Relaxed structures from a DFT study of CH3CHCHN(CH2)CH2 adsorbed on Si-terminated NiSi2(111)

They can include metastable forms and reference structures, such as a clean host or a free molecule. Learned potentials proposed many of the starting structures, and made any amorphous part.

A slab (C5H9NNi36Si72), relaxed in rev-vdW-DF2 with the first 54 atoms held:
123
Lattice="11.5344 0 0 -5.7672 9.9891 0 0 0 27.5" pbc="T T F"
Si 0 2.22 6
Si 3.845 2.22 6
Si 7.69 2.22 6
Si -1.922 5.55 6
Si 1.922 5.55 6
Si 5.767 5.55 6
Si -3.845 8.879 6
Si 0 8.879 6
Si 3.845 8.879 6
Ni 1.922 1.11 6.785
Ni 5.767 1.11 6.785
Ni 9.612 1.11 6.785
Ni 0 4.44 6.785
Ni 3.845 4.44 6.785
Ni 7.69 4.44 6.785
Ni -1.922 7.769 6.785
Ni 1.922 7.769 6.785
Ni 5.767 7.769 6.785
Si 0 0 7.57
Si 3.845 0 7.57
Si 7.69 0 7.57
Si -1.922 3.33 7.57
Si 1.922 3.33 7.57
Si 5.767 3.33 7.57
Si -3.845 6.659 7.57
Si 0 6.659 7.57
Si 3.845 6.659 7.57
Si 1.922 1.11 9.139
Si 5.767 1.11 9.139
Si 9.612 1.11 9.139
Si 0 4.44 9.139
Si 3.845 4.44 9.139
Si 7.69 4.44 9.139
Si -1.922 7.769 9.139
Si 1.922 7.769 9.139
Si 5.767 7.769 9.139
Ni 0 0 9.924
Ni 3.845 0 9.924
Ni 7.69 0 9.924
Ni -1.922 3.33 9.924
Ni 1.922 3.33 9.924
Ni 5.767 3.33 9.924
Ni -3.845 6.659 9.924
Ni 0 6.659 9.924
Ni 3.845 6.659 9.924
Si 0 2.22 10.709
Si 3.845 2.22 10.709
Si 7.69 2.22 10.709
Si -1.922 5.55 10.709
Si 1.922 5.55 10.709
Si 5.767 5.55 10.709
Si -3.845 8.879 10.709
Si 0 8.879 10.709
Si 3.845 8.879 10.709
Si -1.892 3.329 12.271
Si 1.955 3.316 12.279
Si 5.796 3.311 12.28
Si -3.812 6.632 12.27
Si 0.036 6.641 12.272
Si 3.879 6.645 12.281
Si -5.739 9.97 12.279
Si -1.889 9.961 12.281
Si 1.958 9.972 12.279
Ni 0.021 2.218 13.045
Ni 7.731 2.216 13.045
Ni -3.81 8.835 13.043
Ni 3.878 2.196 13.072
Ni -1.883 5.548 13.085
Ni 1.958 5.529 13.058
Ni 5.803 5.523 13.057
Ni 0.036 8.848 13.053
Ni 3.88 8.863 13.068
Si 1.94 1.076 13.754
Si 5.817 1.085 13.8
Si 9.644 1.092 13.845
Si 3.883 4.422 13.848
Si 0.039 4.427 13.864
Si 7.73 4.427 13.859
Si 1.962 7.744 13.858
Si 5.801 7.738 13.855
Si -1.882 7.765 13.894
Si 0.029 2.202 15.437
Si 7.765 2.197 15.432
Si -3.805 8.828 15.443
Si 3.894 2.181 15.483
Si 1.988 5.532 15.457
Si 5.819 5.523 15.457
Si -1.857 5.562 15.469
Si 0.079 8.845 15.452
Si 3.906 8.855 15.46
Ni 1.931 1.054 15.992
Ni 5.842 1.079 16.064
Ni 3.903 4.394 16.139
Ni 9.66 1.089 16.156
Ni 0.06 4.431 16.173
Ni 7.763 4.432 16.16
Ni 1.996 7.736 16.167
Ni 5.813 7.721 16.163
Ni -1.857 7.8 16.226
Si 3.87 0.086 16.928
Si 1.959 3.244 16.875
Si -1.858 3.307 16.889
Si 5.865 3.276 16.902
Si 0.059 6.647 16.913
Si 3.899 6.596 16.921
Si -3.783 6.652 16.906
Si -5.707 9.96 16.888
Si 1.959 9.968 16.899
C 3.708 0.724 18.803
C 2.129 2.705 18.764
C 5.861 2.911 18.921
H 1.375 1.943 19.004
H 6.235 1.879 18.97
N 3.478 2.169 18.98
C 4.444 3.067 19.102
H 2.86 0.196 19.265
H 4.629 0.454 19.341
H 4.082 4.089 19.25
H 1.987 3.582 19.413
H 7.756 3.873 19.355
H 6.354 4.941 19.543
C 6.712 3.91 19.696
H 6.686 3.691 20.776

A slab (C5H9NNi36Si72), relaxed in rev-vdW-DF2 with the first 54 atoms held:
123
Lattice="11.5344 0 0 -5.7672 9.9891 0 0 0 27.5" pbc="T T F"
Si 0 2.22 6
Si 3.845 2.22 6
Si 7.69 2.22 6
Si -1.922 5.55 6
Si 1.922 5.55 6
Si 5.767 5.55 6
Si -3.845 8.879 6
Si 0 8.879 6
Si 3.845 8.879 6
Ni 1.922 1.11 6.785
Ni 5.767 1.11 6.785
Ni 9.612 1.11 6.785
Ni 0 4.44 6.785
Ni 3.845 4.44 6.785
Ni 7.69 4.44 6.785
Ni -1.922 7.769 6.785
Ni 1.922 7.769 6.785
Ni 5.767 7.769 6.785
Si 0 0 7.57
Si 3.845 0 7.57
Si 7.69 0 7.57
Si -1.922 3.33 7.57
Si 1.922 3.33 7.57
Si 5.767 3.33 7.57
Si -3.845 6.659 7.57
Si 0 6.659 7.57
Si 3.845 6.659 7.57
Si 1.922 1.11 9.139
Si 5.767 1.11 9.139
Si 9.612 1.11 9.139
Si 0 4.44 9.139
Si 3.845 4.44 9.139
Si 7.69 4.44 9.139
Si -1.922 7.769 9.139
Si 1.922 7.769 9.139
Si 5.767 7.769 9.139
Ni 0 0 9.924
Ni 3.845 0 9.924
Ni 7.69 0 9.924
Ni -1.922 3.33 9.924
Ni 1.922 3.33 9.924
Ni 5.767 3.33 9.924
Ni -3.845 6.659 9.924
Ni 0 6.659 9.924
Ni 3.845 6.659 9.924
Si 0 2.22 10.709
Si 3.845 2.22 10.709
Si 7.69 2.22 10.709
Si -1.922 5.55 10.709
Si 1.922 5.55 10.709
Si 5.767 5.55 10.709
Si -3.845 8.879 10.709
Si 0 8.879 10.709
Si 3.845 8.879 10.709
Si -1.898 3.306 12.269
Si 1.964 3.312 12.281
Si 5.814 3.322 12.273
Si -3.826 6.631 12.269
Si 0.029 6.636 12.279
Si 3.875 6.641 12.278
Si -5.737 9.966 12.279
Si -1.883 9.97 12.282
Si 1.956 9.967 12.279
Ni 0.021 2.207 13.047
Ni 3.915 2.219 13.039
Ni -1.908 5.521 13.048
Ni -3.813 8.834 13.045
Ni 7.728 2.197 13.074
Ni 1.958 5.527 13.062
Ni 5.795 5.535 13.09
Ni 0.038 8.853 13.058
Ni 3.883 8.857 13.064
Si 1.972 1.09 13.721
Si 0.025 4.423 13.818
Si -1.886 7.739 13.827
Si 5.811 1.079 13.859
Si 9.652 1.082 13.862
Si 3.875 4.419 13.88
Si 7.713 4.413 13.866
Si 1.967 7.745 13.855
Si 5.801 7.754 13.886
Si 0.069 2.177 15.445
Si -1.899 5.495 15.425
Si -3.789 8.835 15.446
Si 3.938 2.203 15.45
Si 7.753 2.174 15.461
Si 1.967 5.518 15.464
Si 5.8 5.53 15.483
Si 0.065 8.827 15.45
Si 3.898 8.843 15.468
Ni 2.037 1.077 15.934
Ni 0.027 4.41 16.101
Ni -1.868 7.704 16.116
Ni 5.835 1.051 16.17
Ni 9.695 1.065 16.171
Ni 3.87 4.406 16.203
Ni 7.713 4.393 16.177
Ni 1.978 7.731 16.165
Ni 5.823 7.771 16.208
Si 1.908 3.232 16.897
Si -1.877 3.295 16.891
Si 5.79 3.271 16.917
Si -3.793 6.623 16.899
Si 0.042 6.602 16.874
Si 3.895 6.635 16.919
Si -1.888 9.928 16.866
Si 1.999 9.954 16.902
Si 0.179 0.059 16.952
C 1.49 2.822 18.794
C 0.632 0.471 18.866
H -2.951 8.884 18.886
C -2.216 9.702 18.885
H 0.436 3.056 18.994
C 3.006 1.02 19.113
N 1.736 1.4 19.059
H 3.719 1.848 19.22
H -0.476 8.451 19.201
H -0.266 0.908 19.327
H -4.902 9.508 19.363
H 5.57 0.185 19.546
H 2.127 3.43 19.453
C -0.932 9.359 19.625
H -1.133 9.174 20.693

A slab (C5H9NNi36Si72), relaxed in rev-vdW-DF2 with the first 54 atoms held:
123
Lattice="11.5344 0 0 -5.7672 9.9891 0 0 0 27.5" pbc="T T F"
Si 0 2.22 6
Si 3.845 2.22 6
Si 7.69 2.22 6
Si -1.922 5.55 6
Si 1.922 5.55 6
Si 5.767 5.55 6
Si -3.845 8.879 6
Si 0 8.879 6
Si 3.845 8.879 6
Ni 1.922 1.11 6.785
Ni 5.767 1.11 6.785
Ni 9.612 1.11 6.785
Ni 0 4.44 6.785
Ni 3.845 4.44 6.785
Ni 7.69 4.44 6.785
Ni -1.922 7.769 6.785
Ni 1.922 7.769 6.785
Ni 5.767 7.769 6.785
Si 0 0 7.57
Si 3.845 0 7.57
Si 7.69 0 7.57
Si -1.922 3.33 7.57
Si 1.922 3.33 7.57
Si 5.767 3.33 7.57
Si -3.845 6.659 7.57
Si 0 6.659 7.57
Si 3.845 6.659 7.57
Si 1.922 1.11 9.139
Si 5.767 1.11 9.139
Si 9.612 1.11 9.139
Si 0 4.44 9.139
Si 3.845 4.44 9.139
Si 7.69 4.44 9.139
Si -1.922 7.769 9.139
Si 1.922 7.769 9.139
Si 5.767 7.769 9.139
Ni 0 0 9.924
Ni 3.845 0 9.924
Ni 7.69 0 9.924
Ni -1.922 3.33 9.924
Ni 1.922 3.33 9.924
Ni 5.767 3.33 9.924
Ni -3.845 6.659 9.924
Ni 0 6.659 9.924
Ni 3.845 6.659 9.924
Si 0 2.22 10.709
Si 3.845 2.22 10.709
Si 7.69 2.22 10.709
Si -1.922 5.55 10.709
Si 1.922 5.55 10.709
Si 5.767 5.55 10.709
Si -3.845 8.879 10.709
Si 0 8.879 10.709
Si 3.845 8.879 10.709
Si -1.891 3.311 12.28
Si 1.949 3.308 12.28
Si 5.8 3.309 12.279
Si -3.805 6.641 12.27
Si 0.035 6.639 12.279
Si 3.883 6.644 12.28
Si -5.738 9.968 12.272
Si -1.908 9.959 12.273
Si 1.952 9.973 12.279
Ni 3.867 2.179 13.047
Ni 5.82 5.543 13.044
Ni 0.019 8.86 13.043
Ni 0.035 2.194 13.055
Ni 7.723 2.202 13.062
Ni -1.878 5.534 13.062
Ni 1.96 5.529 13.071
Ni -3.83 8.848 13.086
Ni 3.885 8.862 13.055
Si 5.804 1.085 13.84
Si 0.036 4.411 13.844
Si 3.9 4.411 13.76
Si 1.952 7.758 13.811
Si 1.951 1.079 13.863
Si 9.65 1.089 13.855
Si 7.737 4.424 13.851
Si -1.894 7.747 13.858
Si 5.785 7.739 13.903
Si 3.901 2.159 15.436
Si 7.741 2.196 15.448
Si 5.85 5.513 15.443
Si 0.031 8.863 15.43
Si 0.042 2.185 15.453
Si -1.858 5.517 15.466
Si 1.994 5.514 15.484
Si -3.839 8.828 15.471
Si 3.886 8.859 15.457
Ni 3.949 4.382 15.999
Ni 5.82 1.073 16.148
Ni 0.076 4.409 16.131
Ni 1.957 7.751 16.082
Ni 1.96 1.061 16.171
Ni 9.663 1.092 16.16
Ni 7.77 4.41 16.16
Ni -1.898 7.744 16.159
Ni 5.756 7.706 16.24
Si -1.838 3.313 16.914
Si 2.043 3.298 16.868
Si 5.825 3.306 16.882
Si -3.813 6.626 16.914
Si 0.051 6.673 16.91
Si 1.976 9.949 16.866
Si -5.732 9.951 16.913
Si -1.874 9.96 16.895
Si 3.798 6.534 16.961
C 2.43 3.699 18.759
C 3.299 6.068 18.837
C 0.181 6.705 18.929
H 3.479 3.462 18.978
N 2.171 5.128 18.991
H 0.243 4.564 19.124
C 0.886 5.445 19.071
H 1.596 8.379 19.129
H -0.87 6.516 19.205
H 4.18 5.601 19.304
H 1.775 3.104 19.413
H 3.064 6.991 19.381
H -0.103 8.789 19.364
C 0.652 8.01 19.551
H 0.767 7.901 20.642
